Relaxed structures: K2LiSb

In K2LiSb, one Li atom in 8 was replaced by Na, Co or Zn. All runs used one cell of 32 atoms, in which the atoms and the lattice relaxed.

K2LiSb (Cmcm), relaxed in r2SCAN+rVV10:
{"group": "Cmcm", "cell": {"a": 10.457, "b": 8.591, "c": 6.223}, "sites": [["K", "8g", 0.168, 0.3668, 0.75], ["Li", "4a", 0, 0, 0], ["Sb", "4c", 0, 0.2522, 0.25]]}

K2LiSb (Cmcm), relaxed in HISS:
{"group": "Cmcm", "cell": {"a": 10.564, "b": 8.645, "c": 6.27}, "sites": [["K", "8g", 0.1681, 0.3661, 0.75], ["Li", "4a", 0, 0, 0], ["Sb", "4c", 0, 0.2499, 0.25]]}

Na substituting for Li in K2LiSb (Cmcm), 1 in 8, relaxed in r2SCAN:
{"group": "C2/m", "cell": {"a": 12.563, "b": 21.074, "c": 10.688, "beta": 125.17}, "sites": [["K", "8j", 0.0603, 0.4153, 0.3664], ["K", "8j", 0.0614, 0.0838, 0.3712], ["K", "8j", 0.1921, 0.3338, 0.1319], ["K", "8j", 0.1964, 0.1661, 0.1383], ["Li", "2b", 0, 0.5, 0], ["Li", "4f", 0.25, 0.25, 0.5], ["Li", "4h", 0, 0.2493, 0.5], ["Li", "4i", 0.239, 0.5, 0.9869], ["Na", "2a", 0, 0, 0], ["Sb", "4i", 0.2313, 0.5, 0.731], ["Sb", "4i", 0.2489, 0, 0.7548], ["Sb", "8j", 0.0017, 0.2486, 0.2501]]}

Na substituting for Li in K2LiSb (Cmcm), 1 in 8, relaxed in PBEsol:
{"group": "C2/m", "cell": {"a": 12.436, "b": 20.874, "c": 10.578, "beta": 125.17}, "sites": [["K", "8j", 0.0599, 0.4147, 0.3652], ["K", "8j", 0.0609, 0.0844, 0.3701], ["K", "8j", 0.1926, 0.3344, 0.1329], ["K", "8j", 0.1969, 0.1654, 0.1394], ["Li", "2b", 0, 0.5, 0], ["Li", "4f", 0.25, 0.25, 0.5], ["Li", "4h", 0, 0.2493, 0.5], ["Li", "4i", 0.2384, 0.5, 0.9864], ["Na", "2a", 0, 0, 0], ["Sb", "4i", 0.229, 0.5, 0.7275], ["Sb", "4i", 0.2474, 0, 0.752], ["Sb", "8j", 0.0002, 0.2485, 0.2472]]}

Na substituting for Li in K2LiSb (Cmcm), 1 in 8, relaxed in r2SCAN+rVV10:
{"group": "C2/m", "cell": {"a": 12.48, "b": 20.915, "c": 10.62, "beta": 125.14}, "sites": [["K", "8j", 0.0606, 0.4152, 0.3665], ["K", "8j", 0.0618, 0.0838, 0.3717], ["K", "8j", 0.1919, 0.3338, 0.1313], ["K", "8j", 0.1961, 0.166, 0.1375], ["Li", "2b", 0, 0.5, 0], ["Li", "4f", 0.25, 0.25, 0.5], ["Li", "4h", 0, 0.2493, 0.5], ["Li", "4i", 0.2389, 0.5, 0.9869], ["Na", "2a", 0, 0, 0], ["Sb", "4i", 0.2307, 0.5, 0.7298], ["Sb", "4i", 0.2482, 0, 0.7534], ["Sb", "8j", 0.001, 0.2485, 0.2487]]}

Na substituting for Li in K2LiSb (Cmcm), 1 in 8, relaxed in HSE06:
{"group": "C2/m", "cell": {"a": 12.571, "b": 21.132, "c": 10.681, "beta": 125.23}, "sites": [["K", "8j", 0.0599, 0.415, 0.3655], ["K", "8j", 0.061, 0.0843, 0.3703], ["K", "8j", 0.1926, 0.3342, 0.1329], ["K", "8j", 0.1969, 0.1657, 0.1396], ["Li", "2b", 0, 0.5, 0], ["Li", "4f", 0.25, 0.25, 0.5], ["Li", "4h", 0, 0.2493, 0.5], ["Li", "4i", 0.2386, 0.5, 0.9864], ["Na", "2a", 0, 0, 0], ["Sb", "4i", 0.2308, 0.5, 0.7304], ["Sb", "4i", 0.2491, 0, 0.7551], ["Sb", "8j", 0.0018, 0.2486, 0.2503]]}

Na substituting for Li in K2LiSb (Cmcm), 1 in 8, relaxed in HISS:
{"group": "C2/m", "cell": {"a": 12.574, "b": 21.134, "c": 10.697, "beta": 125.17}, "sites": [["K", "8j", 0.0602, 0.4153, 0.3664], ["K", "8j", 0.0613, 0.084, 0.371], ["K", "8j", 0.1922, 0.334, 0.1323], ["K", "8j", 0.1966, 0.166, 0.1389], ["Li", "2b", 0, 0.5, 0], ["Li", "4f", 0.25, 0.25, 0.5], ["Li", "4h", 0, 0.2493, 0.5], ["Li", "4i", 0.2386, 0.5, 0.9864], ["Na", "2a", 0, 0, 0], ["Sb", "4i", 0.2315, 0.5, 0.7316], ["Sb", "4i", 0.2495, 0, 0.756], ["Sb", "8j", 0.0022, 0.2486, 0.2512]]}

Co substituting for Li in K2LiSb (Cmcm), 1 in 8, spin-polarized, relaxed in r2SCAN:
{"group": "C2/m", "cell": {"a": 12.46, "b": 21.074, "c": 10.567, "beta": 125.58}, "sites": [["Co", "2a", 0, 0, 0], ["K", "8j", 0.0574, 0.1652, 0.872], ["K", "8j", 0.0577, 0.3338, 0.8653], ["K", "8j", 0.1932, 0.4157, 0.638], ["K", "8j", 0.1949, 0.084, 0.6394], ["Li", "2b", 0, 0.5, 0], ["Li", "4f", 0.25, 0.25, 0.5], ["Li", "4h", 0, 0.2486, 0.5], ["Li", "4i", 0.2444, 0, 0.018], ["Sb", "4i", 0.0032, 0.5, 0.2538], ["Sb", "4i", 0.0033, 0, 0.2441], ["Sb", "8j", 0.2496, 0.2485, 0.7517]]}

Co substituting for Li in K2LiSb (Cmcm), 1 in 8, spin-polarized, relaxed in PBEsol:
{"group": "C2/m", "cell": {"a": 12.298, "b": 20.871, "c": 10.446, "beta": 125.45}, "sites": [["Co", "2a", 0, 0, 0], ["K", "8j", 0.0565, 0.1645, 0.872], ["K", "8j", 0.0573, 0.3344, 0.8642], ["K", "8j", 0.1929, 0.4148, 0.6381], ["K", "8j", 0.1955, 0.0843, 0.6417], ["Li", "2b", 0, 0.5, 0], ["Li", "4f", 0.25, 0.25, 0.5], ["Li", "4h", 0, 0.248, 0.5], ["Li", "4i", 0.2414, 0, 0.0246], ["Sb", "4i", 0.0051, 0.5, 0.2571], ["Sb", "4i", 0.0068, 0, 0.244], ["Sb", "8j", 0.2492, 0.252, 0.2454]]}

Co substituting for Li in K2LiSb (Cmcm), 1 in 8, spin-polarized, relaxed in r2SCAN+rVV10:
{"group": "C2/m", "cell": {"a": 12.372, "b": 20.913, "c": 10.501, "beta": 125.53}, "sites": [["Co", "2a", 0, 0, 0], ["K", "8j", 0.0572, 0.1652, 0.872], ["K", "8j", 0.0581, 0.3339, 0.8659], ["K", "8j", 0.1927, 0.4156, 0.637], ["K", "8j", 0.1942, 0.0839, 0.6385], ["Li", "2b", 0, 0.5, 0], ["Li", "4f", 0.25, 0.25, 0.5], ["Li", "4h", 0, 0.2486, 0.5], ["Li", "4i", 0.2443, 0, 0.0181], ["Sb", "4i", 0.0038, 0.5, 0.255], ["Sb", "4i", 0.0041, 0, 0.2456], ["Sb", "8j", 0.2498, 0.2515, 0.2471]]}

Co substituting for Li in K2LiSb (Cmcm), 1 in 8, spin-polarized, relaxed in HSE06:
{"group": "C2/m", "cell": {"a": 12.485, "b": 21.143, "c": 10.572, "beta": 125.7}, "sites": [["Co", "2a", 0, 0, 0], ["K", "8j", 0.0572, 0.3341, 0.8644], ["K", "8j", 0.0573, 0.1652, 0.8698], ["K", "8j", 0.1936, 0.4155, 0.6386], ["K", "8j", 0.1952, 0.0844, 0.6394], ["Li", "2b", 0, 0.5, 0], ["Li", "4f", 0.25, 0.25, 0.5], ["Li", "4h", 0, 0.2489, 0.5], ["Li", "4i", 0.2459, 0, 0.0143], ["Sb", "4i", 0.0023, 0, 0.2457], ["Sb", "4i", 0.0028, 0.5, 0.2533], ["Sb", "8j", 0.2497, 0.2489, 0.7515]]}

Co substituting for Li in K2LiSb (Cmcm), 1 in 8, spin-polarized, relaxed in HISS:
{"group": "C2/m", "cell": {"a": 12.49, "b": 21.139, "c": 10.59, "beta": 125.66}, "sites": [["Co", "2a", 0, 0, 0], ["K", "8j", 0.0575, 0.3338, 0.8652], ["K", "8j", 0.0579, 0.1654, 0.8707], ["K", "8j", 0.1934, 0.4158, 0.638], ["K", "8j", 0.1947, 0.0842, 0.6383], ["Li", "2b", 0, 0.5, 0], ["Li", "4f", 0.25, 0.25, 0.5], ["Li", "4h", 0, 0.249, 0.5], ["Li", "4i", 0.2464, 0, 0.0135], ["Sb", "4i", 0.0016, 0, 0.2449], ["Sb", "4i", 0.0023, 0.5, 0.2524], ["Sb", "8j", 0.2493, 0.2489, 0.7506]]}

Zn substituting for Li in K2LiSb (Cmcm), 1 in 8, spin-polarized, relaxed in r2SCAN:
{"group": "C2/m", "cell": {"a": 12.527, "b": 21.124, "c": 10.612, "beta": 125.66}, "sites": [["K", "8j", 0.0578, 0.3344, 0.8657], ["K", "8j", 0.0584, 0.1668, 0.87], ["K", "8j", 0.191, 0.4161, 0.6364], ["K", "8j", 0.1985, 0.0854, 0.641], ["Li", "2b", 0, 0.5, 0], ["Li", "4f", 0.25, 0.25, 0.5], ["Li", "4h", 0, 0.2494, 0.5], ["Li", "4i", 0.2495, 0, 0.0137], ["Sb", "4i", 0.0018, 0, 0.2446], ["Sb", "4i", 0.0043, 0.5, 0.2548], ["Sb", "8j", 0.25, 0.2497, 0.7516], ["Zn", "2a", 0, 0, 0]]}

Zn substituting for Li in K2LiSb (Cmcm), 1 in 8, spin-polarized, relaxed in PBEsol:
{"group": "C2/m", "cell": {"a": 12.4, "b": 20.948, "c": 10.5, "beta": 125.67}, "sites": [["K", "8j", 0.0574, 0.1664, 0.8682], ["K", "8j", 0.0576, 0.3348, 0.8649], ["K", "8j", 0.1912, 0.4151, 0.6368], ["K", "8j", 0.1988, 0.0862, 0.6417], ["Li", "2b", 0, 0.5, 0], ["Li", "4f", 0.25, 0.25, 0.5], ["Li", "4h", 0, 0.249, 0.5], ["Li", "4i", 0.25, 0.5, 0.9876], ["Sb", "4i", 0.0035, 0, 0.247], ["Sb", "4i", 0.0053, 0.5, 0.2575], ["Sb", "8j", 0.2485, 0.2502, 0.2453], ["Zn", "2a", 0, 0, 0]]}

Zn substituting for Li in K2LiSb (Cmcm), 1 in 8, spin-polarized, relaxed in r2SCAN+rVV10:
{"group": "C2/m", "cell": {"a": 12.425, "b": 20.956, "c": 10.522, "beta": 125.56}, "sites": [["K", "8j", 0.0582, 0.1667, 0.8702], ["K", "8j", 0.0583, 0.3345, 0.8664], ["K", "8j", 0.1906, 0.4158, 0.6358], ["K", "8j", 0.198, 0.0856, 0.6404], ["Li", "2b", 0, 0.5, 0], ["Li", "4f", 0.25, 0.25, 0.5], ["Li", "4h", 0, 0.249, 0.5], ["Li", "4i", 0.2498, 0, 0.0136], ["Sb", "4i", 0.0027, 0, 0.2454], ["Sb", "4i", 0.005, 0.5, 0.2563], ["Sb", "8j", 0.2494, 0.2503, 0.2469], ["Zn", "2a", 0, 0, 0]]}

Zn substituting for Li in K2LiSb (Cmcm), 1 in 8, spin-polarized, relaxed in HSE06:
{"group": "C2/m", "cell": {"a": 12.57, "b": 21.192, "c": 10.601, "beta": 125.76}, "sites": [["K", "8j", 0.0578, 0.1669, 0.8679], ["K", "8j", 0.0579, 0.3351, 0.865], ["K", "8j", 0.1911, 0.4161, 0.6367], ["K", "8j", 0.2, 0.0856, 0.6431], ["Li", "2b", 0, 0.5, 0], ["Li", "4f", 0.25, 0.25, 0.5], ["Li", "4h", 0, 0.2496, 0.5], ["Li", "4i", 0.2496, 0.5, 0.9868], ["Sb", "4i", 0.0008, 0, 0.2446], ["Sb", "4i", 0.005, 0.5, 0.2552], ["Sb", "8j", 0.2498, 0.2498, 0.7514], ["Zn", "2a", 0, 0, 0]]}

Zn substituting for Li in K2LiSb (Cmcm), 1 in 8, spin-polarized, relaxed in HISS:
{"group": "C2/m", "cell": {"a": 12.57, "b": 21.202, "c": 10.606, "beta": 125.66}, "sites": [["K", "8j", 0.058, 0.1672, 0.8689], ["K", "8j", 0.0583, 0.3349, 0.8657], ["K", "8j", 0.1906, 0.4162, 0.6361], ["K", "8j", 0.1999, 0.0855, 0.6428], ["Li", "2b", 0, 0.5, 0], ["Li", "4f", 0.25, 0.25, 0.5], ["Li", "4h", 0, 0.2492, 0.5], ["Li", "4i", 0.2489, 0.5, 0.9858], ["Sb", "4i", 0.0001, 0, 0.2417], ["Sb", "4i", 0.0051, 0.5, 0.2548], ["Sb", "8j", 0.2493, 0.2497, 0.7505], ["Zn", "2a", 0, 0, 0]]}
